Relaxed structures from a DFT study of CO adsorbed on a free monolayer of WSe2

They can include metastable forms and reference structures, such as a clean host or a free molecule. Learned potentials proposed many of the starting structures, and made any amorphous part.

A slab (COSe32W16), relaxed in r2SCAN+rVV10 with the first atom held:
50
Lattice="13.1999 0 0 -6.5999 11.4314 0 0 0 20" pbc="T T F"
Se 1.65 0.953 5
Se 4.95 0.953 4.999
Se 8.25 0.954 5
Se 11.55 0.954 4.999
Se 0 3.812 4.999
Se 3.3 3.812 4.999
Se 6.6 3.811 5
Se 9.9 3.811 5
Se -1.65 6.67 5
Se 1.65 6.67 5
Se 4.95 6.669 4.999
Se 8.251 6.669 4.999
Se -3.301 9.528 5
Se 0 9.527 5
Se 3.3 9.527 4.999
Se 6.601 9.527 5
W -0.001 1.907 6.663
W 3.301 1.907 6.663
W 6.6 1.906 6.664
W 9.9 1.906 6.664
W -1.65 4.764 6.664
W 1.65 4.764 6.664
W 4.95 4.764 6.664
W 8.25 4.764 6.664
W -3.3 7.623 6.664
W 0 7.622 6.664
W 3.3 7.622 6.664
W 6.6 7.621 6.663
W -4.949 10.479 6.666
W -1.651 10.48 6.664
W 1.65 10.48 6.664
W 4.949 10.48 6.663
Se 1.651 0.956 8.326
Se 4.95 0.954 8.329
Se 8.25 0.954 8.329
Se 11.55 0.954 8.329
Se 0 3.812 8.329
Se 3.3 3.812 8.328
Se 6.6 3.812 8.328
Se 9.9 3.811 8.329
Se -1.65 6.67 8.329
Se 1.65 6.669 8.328
Se 4.95 6.669 8.328
Se 8.25 6.669 8.329
Se -3.3 9.527 8.331
Se 0 9.527 8.329
Se 3.3 9.527 8.329
Se 6.598 9.525 8.326
C -5.493 10.782 11.465
O -6.423 11.317 11.807

A slab (COSe32W16), relaxed in r2SCAN+rVV10 with the first atom held:
50
Lattice="13.1999 0 0 -6.5999 11.4314 0 0 0 20" pbc="T T F"
Se 1.65 0.953 5
Se 4.949 0.953 5
Se 8.249 0.953 4.999
Se 11.549 0.953 4.999
Se -0.001 3.81 4.999
Se 3.299 3.81 5
Se 6.599 3.811 4.998
Se 9.899 3.811 4.999
Se -1.651 6.668 4.999
Se 1.649 6.668 4.998
Se 4.949 6.669 4.999
Se 8.249 6.669 4.999
Se -3.301 9.526 4.999
Se -0.001 9.526 4.998
Se 3.299 9.526 4.999
Se 6.599 9.527 4.999
W 0 1.905 6.664
W 3.299 1.905 6.666
W 6.6 1.906 6.663
W 9.899 1.905 6.663
W -1.651 4.763 6.663
W 1.648 4.764 6.663
W 4.95 4.763 6.663
W 8.249 4.763 6.663
W -3.301 7.621 6.664
W -0.001 7.621 6.663
W 3.299 7.621 6.663
W 6.599 7.621 6.663
W -4.951 10.479 6.664
W -1.651 10.478 6.663
W 1.649 10.479 6.663
W 4.949 10.479 6.664
Se 1.649 0.952 8.331
Se 4.951 0.951 8.327
Se 8.249 0.953 8.328
Se 11.549 0.953 8.328
Se -0.001 3.81 8.328
Se 3.299 3.813 8.326
Se 6.599 3.811 8.329
Se 9.899 3.811 8.328
Se -1.651 6.668 8.328
Se 1.649 6.668 8.328
Se 4.949 6.668 8.328
Se 8.249 6.668 8.328
Se -3.301 9.526 8.328
Se -0.001 9.526 8.328
Se 3.299 9.526 8.328
Se 6.599 9.527 8.328
C 3.784 2.202 11.445
O 4.695 2.72 11.859

A slab (COSe32W16), relaxed in r2SCAN+rVV10 with the first atom held:
50
Lattice="13.1999 0 0 -6.5999 11.4314 0 0 0 20" pbc="T T F"
Se 1.65 0.953 5
Se 4.95 0.953 5
Se 8.25 0.954 5
Se 11.549 0.954 5
Se 0 3.811 4.999
Se 3.299 3.811 5
Se 6.599 3.811 4.999
Se 9.9 3.811 5
Se -1.65 6.669 4.999
Se 1.649 6.669 5
Se 4.949 6.669 5
Se 8.249 6.67 4.999
Se -3.3 9.527 5
Se 0 9.527 5
Se 3.299 9.527 5
Se 6.6 9.527 4.999
W 0 1.907 6.664
W 3.3 1.906 6.665
W 6.6 1.906 6.665
W 9.899 1.906 6.665
W -1.649 4.764 6.664
W 1.649 4.763 6.664
W 4.949 4.764 6.664
W 8.248 4.764 6.662
W -3.3 7.622 6.664
W 0 7.622 6.664
W 3.299 7.622 6.664
W 6.6 7.622 6.663
W -4.951 10.479 6.664
W -1.65 10.48 6.665
W 1.65 10.48 6.665
W 4.949 10.478 6.663
Se 1.65 0.953 8.329
Se 4.95 0.953 8.329
Se 8.249 0.953 8.33
Se 11.551 0.952 8.327
Se 0 3.811 8.33
Se 3.299 3.811 8.329
Se 6.6 3.812 8.329
Se 9.899 3.814 8.326
Se -1.65 6.669 8.329
Se 1.649 6.669 8.329
Se 4.949 6.669 8.328
Se 8.249 6.669 8.328
Se -3.3 9.527 8.329
Se 0 9.527 8.329
Se 3.3 9.527 8.329
Se 6.599 9.527 8.328
C 10.75 2.458 11.525
O 9.759 1.946 11.686
